Relaxed structures from a DFT study of CCCHCHCHCHCHO adsorbed on Cu(111)

They can include metastable forms and reference structures, such as a clean host or a free molecule. Learned potentials proposed many of the starting structures, and made any amorphous part.

A slab (C7Cu64H5O), relaxed in rev-vdW-DF2 with the first 32 atoms held:
77
Lattice="10.2041 0 0 -5.102 8.837 0 0 0 22.5" pbc="T T F"
Cu 1.276 0.736 6
Cu 3.826 0.736 6
Cu 6.378 0.736 6
Cu 8.929 0.736 6
Cu 0 2.946 6
Cu 2.551 2.946 6
Cu 5.102 2.946 6
Cu 7.653 2.946 6
Cu -1.276 5.155 6
Cu 1.275 5.155 6
Cu 3.826 5.155 6
Cu 6.378 5.155 6
Cu -2.551 7.364 6
Cu 0 7.364 6
Cu 2.551 7.364 6
Cu 5.102 7.364 6
Cu 0 0 8.083
Cu 2.551 0 8.083
Cu 5.102 0 8.083
Cu 7.653 0 8.083
Cu -1.276 2.209 8.083
Cu 1.275 2.209 8.083
Cu 3.826 2.209 8.083
Cu 6.378 2.209 8.083
Cu -2.551 4.418 8.083
Cu 0 4.418 8.083
Cu 2.551 4.418 8.083
Cu 5.102 4.418 8.083
Cu -3.827 6.628 8.083
Cu -1.276 6.628 8.083
Cu 1.276 6.628 8.083
Cu 3.826 6.628 8.083
Cu 5.073 1.49 10.129
Cu 1.243 3.692 10.139
Cu 3.807 3.702 10.123
Cu -0.021 5.912 10.128
Cu 2.535 5.915 10.123
Cu 3.785 8.132 10.132
Cu -0.051 1.477 10.17
Cu 2.505 1.482 10.157
Cu 7.627 1.5 10.155
Cu -1.3 3.683 10.176
Cu 6.37 3.71 10.19
Cu -2.589 5.901 10.159
Cu 5.098 5.895 10.155
Cu -3.847 8.131 10.185
Cu -1.305 8.1 10.165
Cu 1.211 8.098 10.176
Cu -1.248 5.149 12.133
Cu 8.807 0.7 12.245
Cu 3.789 0.792 12.184
Cu 6.292 0.751 12.165
Cu 0.044 2.988 12.2
Cu 2.567 2.999 12.17
Cu 5.046 2.953 12.18
Cu 1.293 5.181 12.165
Cu 3.781 5.18 12.198
Cu -2.649 7.442 12.238
Cu 2.491 7.366 12.185
Cu 5.008 7.38 12.158
Cu 1.241 0.778 12.268
Cu 7.606 2.951 12.253
Cu 6.28 5.179 12.314
Cu -0.012 7.418 12.371
C -1.264 6.647 13.605
O 0.396 1.692 13.956
C -2.314 6.044 14.029
C 9.513 1.057 14.361
C 8.13 3.12 14.392
H -1.142 3.698 14.364
C 8.271 1.7 14.518
C 6.82 5.256 14.495
C 6.936 3.837 14.594
H 9.627 0.025 14.728
H 7.43 1.097 14.871
H 6.033 3.288 14.883
H 5.96 5.748 14.954

A slab (C7Cu64H5O), relaxed in rev-vdW-DF2 with the first 32 atoms held:
77
Lattice="10.2041 0 0 -5.102 8.837 0 0 0 22.5" pbc="T T F"
Cu 1.276 0.736 6
Cu 3.826 0.736 6
Cu 6.378 0.736 6
Cu 8.929 0.736 6
Cu 0 2.946 6
Cu 2.551 2.946 6
Cu 5.102 2.946 6
Cu 7.653 2.946 6
Cu -1.276 5.155 6
Cu 1.275 5.155 6
Cu 3.826 5.155 6
Cu 6.378 5.155 6
Cu -2.551 7.364 6
Cu 0 7.364 6
Cu 2.551 7.364 6
Cu 5.102 7.364 6
Cu 0 0 8.083
Cu 2.551 0 8.083
Cu 5.102 0 8.083
Cu 7.653 0 8.083
Cu -1.276 2.209 8.083
Cu 1.275 2.209 8.083
Cu 3.826 2.209 8.083
Cu 6.378 2.209 8.083
Cu -2.551 4.418 8.083
Cu 0 4.418 8.083
Cu 2.551 4.418 8.083
Cu 5.102 4.418 8.083
Cu -3.827 6.628 8.083
Cu -1.276 6.628 8.083
Cu 1.276 6.628 8.083
Cu 3.826 6.628 8.083
Cu 2.526 1.502 10.139
Cu 5.08 1.495 10.12
Cu -1.288 3.695 10.145
Cu 6.352 3.707 10.122
Cu -3.85 8.109 10.136
Cu 1.241 8.127 10.121
Cu -0.031 1.503 10.194
Cu 7.65 1.487 10.17
Cu 1.254 3.699 10.212
Cu 3.781 3.702 10.166
Cu -2.581 5.923 10.152
Cu -0.003 5.901 10.164
Cu 2.524 5.904 10.154
Cu 5.052 5.91 10.17
Cu -1.327 8.103 10.16
Cu 3.82 8.137 10.161
Cu 1.314 0.764 12.132
Cu 2.495 7.448 12.138
Cu 3.865 0.75 12.166
Cu 6.339 0.769 12.203
Cu 5.094 2.959 12.177
Cu 7.596 2.994 12.184
Cu 6.344 5.141 12.185
Cu -1.311 5.202 12.175
Cu 3.792 5.206 12.228
Cu 5.044 7.341 12.226
Cu -0.026 7.406 12.197
Cu 8.853 0.779 12.306
Cu 2.56 2.896 12.265
Cu -0.057 3.029 12.266
Cu 1.231 5.252 12.263
Cu -2.546 7.353 12.342
C -3.773 8.096 13.613
C 0.354 0 14.001
O 2.515 5.016 13.973
C 2.74 3.773 14.344
C 1.746 2.78 14.429
C 0.334 3.101 14.416
C 9.48 0.764 14.486
C -0.725 2.186 14.592
H 0.089 4.152 14.603
H 3.753 3.528 14.703
H 2.068 1.796 14.777
H 8.52 2.622 14.89
H 8.65 0.225 14.952

A slab (C7Cu64H5O), relaxed in rev-vdW-DF2 with the first 32 atoms held:
77
Lattice="10.2041 0 0 -5.102 8.837 0 0 0 22.5" pbc="T T F"
Cu 1.276 0.736 6
Cu 3.826 0.736 6
Cu 6.378 0.736 6
Cu 8.929 0.736 6
Cu 0 2.946 6
Cu 2.551 2.946 6
Cu 5.102 2.946 6
Cu 7.653 2.946 6
Cu -1.276 5.155 6
Cu 1.275 5.155 6
Cu 3.826 5.155 6
Cu 6.378 5.155 6
Cu -2.551 7.364 6
Cu 0 7.364 6
Cu 2.551 7.364 6
Cu 5.102 7.364 6
Cu 0 0 8.083
Cu 2.551 0 8.083
Cu 5.102 0 8.083
Cu 7.653 0 8.083
Cu -1.276 2.209 8.083
Cu 1.275 2.209 8.083
Cu 3.826 2.209 8.083
Cu 6.378 2.209 8.083
Cu -2.551 4.418 8.083
Cu 0 4.418 8.083
Cu 2.551 4.418 8.083
Cu 5.102 4.418 8.083
Cu -3.827 6.628 8.083
Cu -1.276 6.628 8.083
Cu 1.276 6.628 8.083
Cu 3.826 6.628 8.083
Cu -0.022 1.489 10.135
Cu 7.626 1.482 10.126
Cu 2.51 5.896 10.137
Cu 5.099 5.911 10.125
Cu -3.838 8.118 10.128
Cu 1.218 8.103 10.143
Cu 3.802 8.111 10.128
Cu 2.527 1.506 10.165
Cu 5.071 1.504 10.16
Cu -1.305 3.712 10.159
Cu 1.261 3.709 10.178
Cu 3.794 3.691 10.159
Cu 6.341 3.706 10.165
Cu -2.593 5.883 10.21
Cu -0.039 5.905 10.22
Cu -1.284 8.093 10.152
Cu 3.795 5.286 12.105
Cu 2.523 7.432 12.135
Cu 3.787 0.731 12.182
Cu 8.897 0.749 12.202
Cu 1.236 0.75 12.199
Cu 6.356 0.751 12.178
Cu -0.052 2.923 12.176
Cu 7.623 2.906 12.176
Cu -2.599 7.409 12.171
Cu 5.092 7.44 12.17
Cu 2.497 2.916 12.3
Cu 5.087 2.894 12.252
Cu -1.352 5.104 12.273
Cu 1.242 5.167 12.251
Cu -0.03 7.419 12.333
Cu 6.341 5.18 12.355
C 5.031 4.5 13.601
C 3.878 4.072 13.976
O -1.409 5.417 14.246
C 1.545 5.933 14.347
C 2.602 3.634 14.379
C 1.464 4.53 14.437
H 2.553 6.366 14.404
C -0.912 6.576 14.53
C 0.462 6.89 14.5
H 0.503 4.083 14.706
H 2.523 2.69 14.928
H -1.604 7.372 14.873
H 0.742 7.884 14.861

A slab (C7Cu64H5O), relaxed in rev-vdW-DF2 with the first 32 atoms held:
77
Lattice="10.2041 0 0 -5.102 8.837 0 0 0 22.5" pbc="T T F"
Cu 1.276 0.736 6
Cu 3.826 0.736 6
Cu 6.378 0.736 6
Cu 8.929 0.736 6
Cu 0 2.946 6
Cu 2.551 2.946 6
Cu 5.102 2.946 6
Cu 7.653 2.946 6
Cu -1.276 5.155 6
Cu 1.275 5.155 6
Cu 3.826 5.155 6
Cu 6.378 5.155 6
Cu -2.551 7.364 6
Cu 0 7.364 6
Cu 2.551 7.364 6
Cu 5.102 7.364 6
Cu 0 0 8.083
Cu 2.551 0 8.083
Cu 5.102 0 8.083
Cu 7.653 0 8.083
Cu -1.276 2.209 8.083
Cu 1.275 2.209 8.083
Cu 3.826 2.209 8.083
Cu 6.378 2.209 8.083
Cu -2.551 4.418 8.083
Cu 0 4.418 8.083
Cu 2.551 4.418 8.083
Cu 5.102 4.418 8.083
Cu -3.827 6.628 8.083
Cu -1.276 6.628 8.083
Cu 1.276 6.628 8.083
Cu 3.826 6.628 8.083
Cu -0.02 1.491 10.132
Cu 7.631 1.484 10.127
Cu -1.309 3.723 10.148
Cu -2.561 5.903 10.138
Cu -3.839 8.114 10.127
Cu 3.805 8.118 10.124
Cu 2.538 1.484 10.152
Cu 5.065 1.487 10.151
Cu 1.259 3.704 10.16
Cu 3.796 3.707 10.181
Cu 6.335 3.689 10.154
Cu -0.037 5.913 10.195
Cu 2.534 5.892 10.167
Cu 5.062 5.902 10.159
Cu -1.281 8.133 10.216
Cu 1.231 8.1 10.152
Cu 2.556 7.434 12.149
Cu 1.208 0.731 12.181
Cu 6.377 0.747 12.176
Cu 8.9 0.76 12.205
Cu -0.07 2.942 12.162
Cu 7.618 2.931 12.176
Cu 2.427 2.952 12.209
Cu 5.129 2.959 12.219
Cu 1.257 5.183 12.209
Cu 6.345 5.183 12.159
Cu -2.61 7.387 12.162
Cu 5.083 7.413 12.181
Cu 3.783 0.706 12.35
Cu -1.356 5.124 12.278
Cu 3.846 5.241 12.316
Cu 0.004 7.388 12.321
C 3.755 2.143 13.617
C 3.67 3.353 14.036
O -1.466 5.556 14.239
H 0.988 4.574 14.445
C 1.461 5.562 14.375
C 3.845 4.66 14.531
C -0.803 6.631 14.52
C 0.608 6.716 14.509
C 2.86 5.668 14.595
H 1.052 7.658 14.846
H 3.233 6.653 14.899
H -1.363 7.52 14.87
H 4.827 4.889 14.96

A slab (C7Cu64H5O), relaxed in rev-vdW-DF2 with the first 32 atoms held:
77
Lattice="10.2041 0 0 -5.102 8.837 0 0 0 22.5" pbc="T T F"
Cu 1.276 0.736 6
Cu 3.826 0.736 6
Cu 6.378 0.736 6
Cu 8.929 0.736 6
Cu 0 2.946 6
Cu 2.551 2.946 6
Cu 5.102 2.946 6
Cu 7.653 2.946 6
Cu -1.276 5.155 6
Cu 1.275 5.155 6
Cu 3.826 5.155 6
Cu 6.378 5.155 6
Cu -2.551 7.364 6
Cu 0 7.364 6
Cu 2.551 7.364 6
Cu 5.102 7.364 6
Cu 0 0 8.083
Cu 2.551 0 8.083
Cu 5.102 0 8.083
Cu 7.653 0 8.083
Cu -1.276 2.209 8.083
Cu 1.275 2.209 8.083
Cu 3.826 2.209 8.083
Cu 6.378 2.209 8.083
Cu -2.551 4.418 8.083
Cu 0 4.418 8.083
Cu 2.551 4.418 8.083
Cu 5.102 4.418 8.083
Cu -3.827 6.628 8.083
Cu -1.276 6.628 8.083
Cu 1.276 6.628 8.083
Cu 3.826 6.628 8.083
Cu 5.085 1.486 10.126
Cu 3.797 3.695 10.118
Cu 6.353 3.689 10.144
Cu 2.532 5.912 10.128
Cu -3.864 8.109 10.14
Cu -1.3 8.116 10.13
Cu 1.256 8.113 10.13
Cu 3.806 8.124 10.137
Cu -0.035 1.497 10.187
Cu 2.507 1.478 10.153
Cu 7.65 1.492 10.2
Cu -1.309 3.707 10.209
Cu 1.231 3.692 10.158
Cu -2.576 5.883 10.173
Cu -0.04 5.899 10.154
Cu 5.084 5.919 10.188
Cu 6.327 0.737 12.197
Cu 1.299 0.765 12.207
Cu 3.808 0.752 12.186
Cu 5.005 2.925 12.159
Cu 7.558 2.919 12.246
Cu 2.522 2.974 12.187
Cu 3.758 5.15 12.184
Cu 6.283 5.149 12.215
Cu 1.28 5.199 12.178
Cu -2.558 7.393 12.154
Cu -0.018 7.419 12.191
Cu 2.49 7.37 12.185
Cu 8.878 0.726 12.302
Cu -0.016 3.014 12.27
Cu -1.231 5.256 12.297
Cu 5.031 7.324 12.28
C 5.146 8.704 13.616
O 7.067 4.218 13.904
C -2.205 5.063 14.317
H -1.23 2.554 14.405
C 0.551 0.579 14.534
C -0.45 3.31 14.564
C -0.879 4.676 14.571
H -2.531 6.071 14.622
H -0.209 5.442 14.973
C 0.728 2.886 15.216
C 1.133 1.557 15.319
H 1.369 3.647 15.674
H 2.01 1.305 15.921
